Relaxed structures from a DFT study of interstitial O near the interface of amorphous Al2O3 on amorphous InGaZnO4

They can include metastable forms and reference structures, such as a clean host or a free molecule. Learned potentials proposed many of the starting structures, and made any amorphous part.

A periodic cell (Al52Ga20In20O159Zn20), relaxed in r2SCAN:
271
Lattice="11 0 0 0 11 0 0 0 25.6374" pbc="T T T"
O 7.577 9.48 0.212
O 0.286 9.911 0.233
Ga 8.305 3.756 0.318
In 2.571 3.943 0.494
Zn 6.968 0.257 0.68
Zn 3.562 0.535 0.685
O 5.711 7.185 0.672
In 9.412 9.077 1.042
Ga 5.693 5.296 1.084
O 8.964 5.327 1.121
In 3.576 7.503 1.083
O 1.388 7.713 1.143
O 5.841 3.224 1.175
In 10.946 6.139 1.194
O 3.838 5.38 1.313
O 3.085 2.199 1.642
O 9.091 2.657 1.603
Zn 10.993 2.884 1.636
O 3.346 9.802 1.59
O 0.42 0.962 1.727
Zn 1.468 9.638 1.84
O 0.93 4.459 2.19
O 5.821 0.275 2.342
O 8.785 10.608 2.417
O 9.632 7.546 2.545
Ga 5.795 2.108 2.57
O 6.385 5.539 2.873
Zn 8.443 5.809 2.987
Ga 10.361 0.289 3.053
O 4.281 7.68 3.094
Ga 2.837 2.015 3.434
Zn 8.849 2.876 3.501
O 0.391 9.721 3.493
In 4.266 9.861 3.486
O 1.027 6.705 3.708
O 7.164 2.074 3.81
O 4.59 2.668 3.889
Zn 4.981 4.676 3.98
Ga 1.329 4.864 3.98
Ga 10.719 7.982 3.985
O 2.9 0.346 4.143
In 7.362 10.895 4.092
O 9.356 4.534 4.279
Zn 2.849 7.11 4.264
In 6.018 7.294 4.296
O 10.112 1.458 4.441
O 1.638 2.997 4.376
O 6.02 9.357 4.445
O 3.197 5.182 4.562
O 7.916 6.852 4.997
Zn 1.595 10.194 5.031
O 2.937 8.823 5.125
O 8.768 10.011 5.4
Ga 5.706 2.4 5.497
O 6.167 4.205 5.533
Zn 0.1 2.959 5.647
O 10.638 8.097 5.79
O 6.549 0.848 5.901
O 0.845 4.895 5.907
In 8.272 4.946 5.994
O 5.053 6.81 6.137
In 9.745 0.527 6.394
In 2.787 4.019 6.368
O 4.137 2.3 6.588
In 8.639 8.206 6.571
O 0.794 10.726 6.72
Zn 0.244 6.499 6.762
In 3.849 8.271 6.928
O 9.678 2.605 6.951
Zn 2.727 0.913 7.105
O 1.481 2.491 7.157
O 4.108 10.381 7.303
Zn 5.631 5.37 7.385
O 9.363 6.276 7.417
O 1.722 7.654 7.609
In 6.32 10.811 7.646
O 7.391 4.394 7.818
O 7.017 8.805 7.768
Ga 0.798 9.267 7.877
O 8.429 0.375 8.04
O 3.978 4.485 8.014
In 8.092 2.505 8.488
O 6.071 1.844 8.636
Ga 4.408 2.699 8.55
O 10.104 9 8.625
In 0.273 3.004 8.784
O 4.153 8.311 9.036
O 3.305 1.158 9.133
Zn 8.483 5.441 9.093
Ga 3.839 10.211 9.213
O 5.901 6.111 9.278
O 1.92 9.752 9.343
O 10.921 1.11 9.616
O 9.482 3.734 9.564
Zn 2.247 7.564 9.568
In 6.263 8.149 9.611
O 5.666 10.355 9.796
In 9.372 10.788 9.845
O 1.702 3.849 10.023
Zn 1.623 0.487 10.162
O 8.292 7.06 10.221
Ga 9.982 7.842 10.152
O 4.546 3.399 10.366
Ga 4.72 5.258 10.386
O 0.488 6.873 10.36
Zn 6.133 1.24 10.547
O 8.084 1.292 10.517
O 3.201 6.396 10.773
Ga 2.911 2.968 11.185
O 9.796 9.331 11.293
O 7.503 3.901 11.511
In 9.219 2.644 11.621
In 1.24 5.301 11.581
O 2.183 1.385 11.736
O 3.396 9.372 11.838
Zn 7.383 6.51 11.961
Ga 4.209 7.512 11.987
O 5.913 8.462 11.991
O 5.402 5.936 12.051
O 5.255 1.221 12.233
O 10.817 3.748 12.186
Zn 5.017 10.33 12.394
O 2.863 4.208 12.521
O 8.114 4.817 12.531
O 10.165 1.065 12.823
Ga 0.983 1.281 13.112
Ga 9.82 8.971 13.104
O 8.309 7.811 13.252
Ga 2.303 9.136 13.345
O 0.564 8.283 13.423
Zn 4.343 4.885 13.473
O 3.256 7.372 13.528
Ga 5.977 2.063 13.661
O 0.655 5.584 13.661
O 7.839 2.245 13.795
Ga 6.703 8.483 13.828
Al 10.975 4.008 13.927
O 5.89 3.855 14.042
O 1.551 10.765 13.958
Al 7.741 4.086 14.146
O 6.253 10.233 14.079
O 0.986 2.627 14.339
Al 0.674 6.98 14.644
O 9.508 9.944 14.613
In 9.321 1.064 14.818
O 9.462 3.926 14.872
O 7.461 5.611 15.094
O 3.149 9.259 15.12
Al 3.659 7.534 15.345
O 5.75 7.646 15.258
O 5.337 1.49 15.362
O 4.144 5.726 15.362
O 10.228 7.238 15.605
Al 1.982 10.452 15.7
Al 6.182 10.969 15.686
O 3.077 3.436 15.843
O 1.987 6.798 15.764
Al 5.831 5.738 15.885
Al 1.399 2.562 16.105
Al 2.476 5.083 16.128
Al 8.673 6.501 16.073
Al 9.859 8.977 16.071
O 7.83 0.323 16.235
O 2.246 1.038 16.313
O 0.7 4.293 16.35
O 10.533 1.907 16.434
Al 4.608 2.788 16.412
O 8.215 8.255 16.385
O 0.487 9.676 16.394
Al 9.852 3.611 16.696
O 5.75 4.131 16.804
O 5.547 9.785 16.818
Al 6.541 8.256 16.966
O 8.079 2.823 17.23
O 8.927 5.166 17.234
O 3.973 7.698 17.309
O 6.639 6.431 17.413
Al 7.289 4.329 17.651
O 2.735 10.192 17.689
Al 7.914 1.171 17.787
O 4.309 1.95 17.925
O 2.596 5.247 17.894
Al 4.201 9.343 17.864
O 1.54 2.572 18.109
Al 0.988 9.6 18.11
Al 2.643 1.082 18.157
Al 2.76 6.911 18.365
O 10.295 3.508 18.538
Al 1.141 4.344 18.536
O 1.392 7.971 18.59
O 10.193 9.104 18.576
O 6.5 0.561 18.661
Al 10.9 1.813 18.72
O 6.774 8.54 18.741
O 9.338 0.826 18.767
O 0.875 0.214 18.867
O 0.106 5.774 18.859
Al 9.463 5.062 19.235
Al 7.212 6.816 19.175
Al 10.701 7.45 19.291
O 7.47 4.752 19.357
O 8.946 6.851 19.375
Al 5.127 1.535 19.477
O 4.563 9.368 19.646
Al 9.485 10.313 19.674
Al 6.394 9.999 19.812
O 3.355 0.905 19.892
O 3.473 6.777 19.976
O 1.851 4.284 20.319
O 5.96 6.413 20.374
O 0.442 1.917 20.501
O 5.994 2.819 20.463
O 8.001 10.211 20.538
Al 0.978 0.201 20.753
Al 6.159 4.641 20.795
Al 4.855 7.786 20.768
O 5.577 0.373 20.892
O 2.082 9.771 20.865
O 9.788 4.717 20.959
Al 2.948 5.484 21.047
O 0.128 7.476 21.015
Al 3.769 10.494 20.96
O 10.45 10.366 21.105
Al 1.312 3.041 21.464
O 6.21 8.802 21.48
O 4.377 4.583 21.629
Al 6.603 1.675 21.827
Al 0.079 5.786 21.83
Al 1.681 8.178 21.786
O 3.626 8.268 22.031
O 1.85 6.29 22.174
Al 7.601 9.633 22.159
O 8.271 2.35 22.257
O 7.194 4.864 22.311
Al 8.878 4.205 22.398
O 2.697 2.466 22.488
O 1.009 0.453 22.567
O 0.466 4 22.651
O 3.88 10.952 22.77
Al 4.145 3.383 22.915
Al 10.615 10.236 22.894
O 6.994 0.116 23.03
O 9.065 9.08 23.011
O 5.618 2.419 23.133
O 9.797 5.943 23.103
Al 2.48 0.872 23.317
O 0.769 8.846 23.287
O 5.03 6.438 23.62
Al 6.585 5.759 23.721
Al 4.148 7.906 23.652
Al 9.283 7.462 23.773
Al 5.356 10.829 23.758
Al 8.708 1.727 23.877
O 9.999 0.535 24.199
O 9.321 3.549 24.21
O 7.584 7.164 24.204
Al 0.105 3.95 24.339
O 5.359 9.124 24.267
O 4.056 3.48 24.684
O 2.83 8.039 24.779
O 2.163 0.546 24.977
Al 5.715 2.651 25.023
Al 1.047 8.383 25.022
O 6.699 4.607 25.106
O 5.205 0.818 25.238
O 7.508 1.961 25.186
O 0.991 5.162 25.234
O 10.267 7.657 25.242
Al 6.559 8.219 25.211
O 0.597 2.584 25.341
Al 0.453 0.746 25.498

A periodic cell (Al52Ga20In20O159Zn20), relaxed in r2SCAN:
271
Lattice="11 0 0 0 11 0 0 0 25.6374" pbc="T T T"
O 7.579 9.485 0.21
O 0.285 9.917 0.234
Ga 8.308 3.757 0.31
In 2.575 3.941 0.491
Zn 6.951 0.257 0.676
Zn 3.556 0.537 0.666
O 5.715 7.195 0.673
In 9.414 9.089 1.041
Ga 5.693 5.301 1.071
O 8.967 5.333 1.104
In 3.577 7.51 1.075
O 1.39 7.719 1.134
O 5.842 3.225 1.171
In 10.949 6.143 1.169
O 3.838 5.383 1.308
O 3.084 2.193 1.645
O 9.087 2.663 1.606
Zn 10.991 2.889 1.64
O 3.339 9.818 1.596
O 0.407 0.964 1.737
Zn 1.461 9.64 1.842
O 0.929 4.47 2.182
O 5.823 0.286 2.347
O 9.634 7.548 2.53
O 8.787 10.601 2.45
Ga 5.785 2.117 2.571
O 6.373 5.541 2.867
Zn 8.434 5.815 2.959
Ga 10.361 0.299 3.082
O 4.261 7.687 3.092
Ga 2.825 2.01 3.439
Zn 8.848 2.867 3.505
O 0.392 9.725 3.499
In 4.247 9.869 3.498
O 1.022 6.702 3.724
O 7.146 2.095 3.827
O 4.579 2.67 3.896
Zn 4.961 4.681 3.969
Ga 1.311 4.855 3.983
Ga 10.715 7.983 3.973
In 7.355 10.913 4.11
O 2.887 0.352 4.179
O 9.347 4.543 4.254
Zn 2.845 7.104 4.277
In 5.999 7.305 4.283
O 1.603 2.987 4.356
O 6.01 9.371 4.443
O 10.084 1.452 4.487
O 3.181 5.17 4.577
O 7.898 6.866 4.977
O 2.926 8.819 5.136
Zn 1.573 10.18 5.059
Ga 5.707 2.415 5.503
O 6.147 4.23 5.537
O 8.727 10.044 5.463
Zn 0.119 2.917 5.672
O 10.612 8.122 5.775
O 6.566 0.876 5.935
O 0.834 4.889 5.915
In 8.262 4.959 5.956
O 5.022 6.812 6.117
In 2.776 4.048 6.409
In 9.721 0.523 6.483
O 4.138 2.343 6.605
In 8.609 8.21 6.555
Zn 0.259 6.527 6.727
O 0.763 10.725 6.739
In 3.834 8.272 6.945
O 9.716 2.601 7.033
Zn 2.739 0.912 7.094
O 1.494 2.497 7.177
Zn 5.646 5.37 7.346
O 4.121 10.379 7.303
O 9.375 6.29 7.358
O 1.677 7.681 7.618
In 6.337 10.809 7.668
O 7.428 4.398 7.793
O 6.998 8.791 7.767
Ga 0.737 9.289 7.924
O 3.98 4.512 8.077
O 8.419 0.383 8.163
In 8.089 2.523 8.533
O 6.068 1.862 8.648
Ga 4.391 2.675 8.566
O 10.076 9.054 8.747
In 0.24 3.003 8.807
Zn 8.577 5.48 8.998
O 4.158 8.304 9.046
O 3.303 1.132 9.107
O 5.876 6.093 9.227
Ga 3.846 10.196 9.217
O 1.915 9.746 9.342
O 10.928 1.086 9.582
O 9.442 3.78 9.649
Zn 2.146 7.627 9.591
In 6.279 8.118 9.625
O 5.675 10.37 9.805
O 1.667 3.886 10.008
In 9.356 10.864 10.037
Zn 1.636 0.49 10.138
Ga 4.544 5.255 10.177
O 8.251 7.017 10.184
Ga 9.905 7.87 10.247
O 4.498 3.385 10.366
O 0.414 6.901 10.408
Zn 6.123 1.26 10.546
O 8.075 1.462 10.599
O 3.097 6.393 10.71
Ga 2.855 3.005 11.199
O 9.682 9.306 11.451
In 1.167 5.322 11.614
O 2.186 1.39 11.7
In 9.217 2.787 11.749
O 3.354 9.364 11.743
Zn 7.287 6.019 11.753
O 5.315 5.856 11.89
Ga 4.166 7.468 11.881
O 5.812 8.462 11.902
O 5.232 1.202 12.214
O 10.947 3.692 12.287
Zn 5 10.32 12.251
O 8.087 4.439 12.351
O 2.813 4.235 12.531
O 10.154 1.017 12.776
O 7.874 7.535 12.972
Ga 0.969 1.269 13.058
Ga 10.03 8.992 13.248
Ga 2.417 9.155 13.342
Zn 4.355 4.857 13.415
O 3.39 7.407 13.514
O 0.735 8.297 13.467
Ga 5.956 1.987 13.675
O 0.655 5.637 13.684
O 7.815 2.15 13.79
O 9.091 7.329 13.755
Ga 6.454 8.411 13.753
O 1.621 10.778 13.909
O 5.87 3.79 13.955
Al 7.741 4.038 14.04
O 6.238 10.187 14.038
Al 0.095 4.022 14.074
O 1.005 2.523 14.346
Al 0.746 7.01 14.705
O 9.58 9.934 14.727
In 9.348 1.051 14.818
O 9.455 3.861 14.819
O 7.43 5.557 15.011
O 3.22 9.272 15.124
O 4.162 5.68 15.318
Al 3.721 7.524 15.349
O 5.715 7.605 15.273
O 5.332 1.43 15.368
Al 2.031 10.472 15.642
Al 6.213 10.916 15.657
O 3.105 3.407 15.832
Al 8.789 6.517 15.754
O 2.079 6.8 15.774
O 10.418 7.277 15.81
Al 5.839 5.697 15.854
Al 1.438 2.542 16.088
O 0.706 4.29 16.083
Al 2.511 5.059 16.087
O 7.838 0.331 16.224
O 2.292 1.026 16.324
O 8.231 8.188 16.303
Al 9.915 8.975 16.268
Al 4.635 2.761 16.397
O 0.59 9.704 16.377
O 10.559 1.91 16.477
Al 9.834 3.628 16.649
O 5.782 4.091 16.752
O 5.604 9.738 16.801
Al 6.594 8.198 16.942
O 8.948 5.22 17.099
O 8.107 2.854 17.226
O 3.985 7.684 17.315
O 6.584 6.383 17.413
Al 7.326 4.401 17.572
O 2.82 10.212 17.739
Al 7.91 1.199 17.762
O 4.333 1.966 17.932
O 2.559 5.224 17.863
Al 4.261 9.321 17.853
O 1.564 2.603 18.067
Al 1.091 9.626 18.069
Al 2.684 1.094 18.151
Al 2.752 6.897 18.332
O 10.165 9.12 18.408
O 10.337 3.552 18.481
O 6.512 0.562 18.649
Al 10.9 1.818 18.615
Al 1.177 4.33 18.628
O 1.397 7.988 18.575
O 9.34 0.839 18.736
O 6.809 8.521 18.717
O 0.89 0.224 18.824
O 0.15 5.776 18.877
Al 7.233 6.791 19.14
Al 9.483 5.081 19.195
Al 10.715 7.46 19.235
O 7.514 4.77 19.308
O 8.973 6.865 19.339
Al 5.154 1.545 19.471
O 4.601 9.364 19.642
Al 9.499 10.312 19.605
Al 6.42 9.991 19.784
O 3.368 0.933 19.901
O 3.478 6.763 19.949
O 1.885 4.264 20.344
O 0.451 1.932 20.436
O 5.982 6.408 20.359
O 6.024 2.829 20.456
O 8.03 10.199 20.506
Al 0.994 0.218 20.698
Al 4.873 7.781 20.746
Al 6.189 4.645 20.777
O 2.106 9.785 20.841
O 5.6 0.378 20.881
O 9.796 4.73 20.926
Al 3.792 10.507 20.938
O 0.132 7.511 20.972
O 10.481 10.342 21.034
Al 2.967 5.49 21.053
Al 1.3 3.017 21.468
O 6.229 8.797 21.471
O 4.395 4.589 21.635
Al 6.622 1.682 21.819
Al 0.069 5.815 21.786
Al 1.69 8.191 21.754
O 3.634 8.246 22.012
O 1.834 6.295 22.148
Al 7.617 9.637 22.131
O 8.29 2.355 22.25
O 7.217 4.866 22.299
Al 8.909 4.211 22.381
O 1.004 0.478 22.516
O 2.696 2.471 22.496
O 0.429 3.978 22.636
Al 10.627 10.243 22.842
O 3.886 10.95 22.755
Al 4.152 3.381 22.91
O 7.01 0.117 23.015
O 9.083 9.091 22.983
O 5.625 2.414 23.126
O 9.803 5.96 23.072
Al 2.476 0.863 23.294
O 0.786 8.867 23.265
O 5.045 6.446 23.628
Al 4.156 7.911 23.639
Al 6.6 5.761 23.707
Al 5.367 10.835 23.739
Al 9.29 7.474 23.756
Al 8.716 1.73 23.871
O 10.014 0.54 24.177
O 9.324 3.556 24.215
O 7.596 7.17 24.197
Al 0.111 3.941 24.332
O 5.364 9.131 24.256
O 4.063 3.479 24.681
O 2.836 8.049 24.769
O 2.154 0.538 24.955
Al 5.72 2.651 25.017
Al 1.052 8.399 25.005
O 6.702 4.611 25.099
O 5.207 0.816 25.228
O 7.512 1.961 25.18
O 1 5.157 25.218
O 10.277 7.668 25.224
Al 6.562 8.222 25.201
O 0.599 2.583 25.348
Al 0.449 0.747 25.495

A periodic cell (Al52Ga20In20O159Zn20, charge +1, net moment 1 μB), relaxed in r2SCAN:
271
Lattice="11 0 0 0 11 0 0 0 25.6374" pbc="T T T"
O 7.569 9.488 0.228
O 0.275 9.922 0.246
Ga 8.302 3.761 0.312
In 2.574 3.951 0.505
Zn 6.941 0.261 0.675
Zn 3.542 0.546 0.674
O 5.705 7.198 0.676
In 9.408 9.094 1.048
Ga 5.692 5.308 1.078
O 8.969 5.336 1.102
In 3.574 7.516 1.085
O 1.387 7.726 1.148
O 5.843 3.234 1.178
In 10.949 6.146 1.168
O 3.838 5.389 1.334
O 9.088 2.668 1.607
Zn 10.992 2.901 1.641
O 3.339 9.832 1.617
O 0.414 0.976 1.745
O 3.091 2.2 1.66
Zn 1.461 9.651 1.843
O 0.935 4.479 2.194
O 5.835 0.295 2.367
O 9.646 7.555 2.54
O 8.797 10.609 2.462
Ga 5.791 2.128 2.576
O 6.388 5.558 2.874
Zn 8.447 5.827 2.953
Ga 10.369 0.311 3.086
O 4.28 7.705 3.102
Ga 2.844 2.02 3.454
Zn 8.857 2.887 3.502
O 0.407 9.742 3.51
In 4.26 9.886 3.509
O 1.038 6.712 3.748
O 7.154 2.118 3.835
O 4.595 2.692 3.909
Zn 4.978 4.701 3.969
Ga 1.335 4.868 3.991
Ga 10.732 7.998 3.974
In 7.363 10.923 4.106
O 2.918 0.376 4.23
O 9.373 4.557 4.252
Zn 2.857 7.125 4.275
In 6.019 7.324 4.289
O 1.635 3.009 4.374
O 10.107 1.476 4.491
O 6.015 9.389 4.477
O 3.208 5.196 4.602
O 7.925 6.894 4.976
Zn 1.587 10.189 5.065
O 2.944 8.832 5.151
Ga 5.75 2.44 5.491
O 6.176 4.256 5.547
O 8.749 10.057 5.452
Zn 0.157 2.935 5.679
O 10.655 8.153 5.783
O 6.602 0.902 5.94
O 0.867 4.899 5.938
In 8.288 4.992 5.942
O 5.075 6.827 6.148
In 2.817 4.077 6.425
In 9.755 0.536 6.455
In 8.649 8.231 6.548
O 4.186 2.38 6.625
Zn 0.295 6.546 6.717
O 0.794 10.743 6.758
In 3.864 8.28 6.945
Zn 2.788 0.923 7.081
O 9.776 2.61 7.061
O 1.552 2.515 7.195
O 9.409 6.311 7.342
O 4.161 10.385 7.32
Zn 5.707 5.387 7.354
O 1.719 7.684 7.626
In 6.364 10.818 7.652
O 7.479 4.429 7.799
O 7.047 8.815 7.766
Ga 0.77 9.288 7.92
O 8.454 0.408 8.136
O 4.036 4.546 8.122
In 8.118 2.55 8.513
Ga 4.436 2.672 8.568
O 6.109 1.86 8.655
In 0.265 3.012 8.796
O 10.119 9.04 8.751
Zn 8.653 5.536 8.986
O 3.35 1.133 9.119
O 4.207 8.291 9.051
Ga 3.882 10.183 9.231
O 5.978 6.09 9.294
O 1.952 9.744 9.352
Zn 2.167 7.611 9.59
In 6.332 8.146 9.61
O 10.965 1.143 9.666
O 9.469 3.818 9.669
O 5.717 10.353 9.824
O 1.684 3.873 10.037
In 9.396 10.869 9.962
Zn 1.683 0.504 10.122
Ga 4.545 5.256 10.111
O 8.318 7.067 10.226
Ga 9.985 7.927 10.344
O 4.546 3.386 10.373
O 0.44 6.862 10.409
Zn 6.157 1.247 10.542
O 8.109 1.472 10.579
O 3.129 6.38 10.701
Ga 2.922 2.998 11.196
O 9.845 9.437 11.438
In 1.175 5.27 11.604
Zn 7.247 5.966 11.572
O 2.26 1.38 11.713
In 9.166 2.831 11.708
O 3.427 9.346 11.728
O 5.325 5.824 11.89
Ga 4.232 7.445 11.865
O 5.908 8.418 11.959
O 5.264 1.171 12.206
O 10.997 3.422 12.347
Zn 5.079 10.284 12.256
O 8.126 4.511 12.379
O 2.796 4.204 12.56
O 10.191 0.801 12.818
Ga 0.936 1.481 12.949
O 8.03 7.517 13.085
Ga 10.577 9.884 13.155
Ga 2.436 9.09 13.28
Zn 4.351 4.855 13.419
O 0.698 8.331 13.368
O 3.413 7.381 13.479
O 0.493 5.608 13.581
Ga 5.958 1.961 13.673
O 7.838 2.143 13.738
O 8.965 6.917 13.8
Ga 6.484 8.388 13.814
O 1.387 10.725 13.783
O 5.866 3.761 13.923
Al 7.71 4.041 14.046
Al 0.062 3.996 14.144
O 6.235 10.166 14.069
O 0.967 2.486 14.409
Al 0.635 7.018 14.575
O 9.53 9.928 14.667
O 9.405 3.845 14.846
In 9.282 1.06 14.897
O 7.359 5.497 15.085
O 3.141 9.288 15.054
O 4.117 5.666 15.322
Al 3.655 7.51 15.324
O 5.677 7.586 15.285
O 5.316 1.429 15.366
O 1.995 6.77 15.624
Al 1.92 10.459 15.566
O 10.347 7.242 15.748
Al 6.164 10.903 15.686
O 3.062 3.396 15.847
Al 8.719 6.459 15.844
Al 5.771 5.685 15.911
O 0.657 4.286 16.04
Al 1.415 2.526 16.127
Al 2.45 5.061 16.061
Al 9.86 8.947 16.148
O 7.791 0.309 16.257
O 2.238 0.982 16.29
O 8.176 8.174 16.254
O 0.519 9.678 16.346
Al 4.585 2.74 16.416
O 10.51 1.899 16.499
Al 9.783 3.604 16.684
O 5.717 4.076 16.798
O 5.543 9.714 16.807
Al 6.556 8.194 16.958
O 8.909 5.191 17.149
O 8.06 2.829 17.235
O 3.895 7.672 17.277
O 6.552 6.382 17.435
Al 7.273 4.367 17.607
O 2.759 10.18 17.739
Al 7.867 1.179 17.802
O 2.488 5.235 17.833
O 4.28 1.911 17.928
Al 4.199 9.297 17.863
O 1.531 2.588 18.054
Al 1.019 9.605 18.056
Al 2.632 1.038 18.151
Al 2.708 6.885 18.354
O 10.309 3.538 18.494
O 10.145 9.11 18.451
Al 10.867 1.804 18.646
O 1.353 7.969 18.562
O 6.463 0.541 18.658
Al 1.149 4.319 18.654
O 6.793 8.517 18.72
O 0.857 0.216 18.815
O 9.305 0.832 18.76
O 0.116 5.76 18.903
Al 9.449 5.067 19.225
Al 7.203 6.787 19.166
O 7.48 4.75 19.331
Al 10.681 7.453 19.257
O 8.94 6.85 19.35
Al 5.1 1.52 19.486
O 4.567 9.335 19.642
Al 9.471 10.301 19.628
Al 6.385 9.974 19.803
O 3.318 0.901 19.909
O 3.454 6.743 19.95
O 1.883 4.244 20.344
O 0.44 1.926 20.44
O 5.95 6.394 20.37
O 5.983 2.809 20.459
O 7.997 10.196 20.518
Al 0.98 0.206 20.704
Al 6.154 4.628 20.796
Al 4.846 7.766 20.761
O 2.072 9.762 20.845
O 5.557 0.356 20.89
O 9.77 4.714 20.948
O 0.101 7.499 20.99
Al 3.758 10.477 20.956
Al 2.947 5.479 21.069
O 10.457 10.35 21.05
Al 1.293 3.003 21.48
O 6.208 8.784 21.468
O 4.375 4.582 21.648
Al 6.594 1.665 21.827
Al 0.047 5.802 21.807
Al 1.659 8.183 21.769
O 3.613 8.245 22.018
Al 7.594 9.627 22.144
O 1.814 6.291 22.153
O 8.262 2.348 22.256
O 7.188 4.86 22.309
Al 8.873 4.2 22.397
O 0.992 0.478 22.52
O 2.687 2.463 22.506
O 0.435 3.983 22.64
O 3.862 10.934 22.769
Al 4.137 3.376 22.926
Al 10.608 10.245 22.854
O 6.983 0.11 23.017
O 9.065 9.089 22.993
O 5.606 2.404 23.135
O 9.785 5.952 23.093
Al 2.461 0.858 23.305
O 0.768 8.868 23.276
O 5.026 6.447 23.628
Al 4.142 7.915 23.647
Al 6.582 5.767 23.715
Al 9.278 7.473 23.767
Al 5.345 10.835 23.751
Al 8.704 1.728 23.876
O 10.002 0.539 24.186
O 9.315 3.55 24.213
O 7.581 7.175 24.202
Al 0.104 3.946 24.335
O 5.355 9.131 24.263
O 4.057 3.483 24.696
O 2.826 8.057 24.781
O 2.141 0.539 24.967
Al 5.712 2.653 25.026
Al 1.042 8.405 25.016
O 6.696 4.617 25.106
O 5.196 0.817 25.242
O 7.502 1.961 25.187
O 0.998 5.158 25.224
O 10.269 7.671 25.234
Al 6.554 8.227 25.209
O 0.589 2.587 25.352
Al 0.437 0.753 25.503
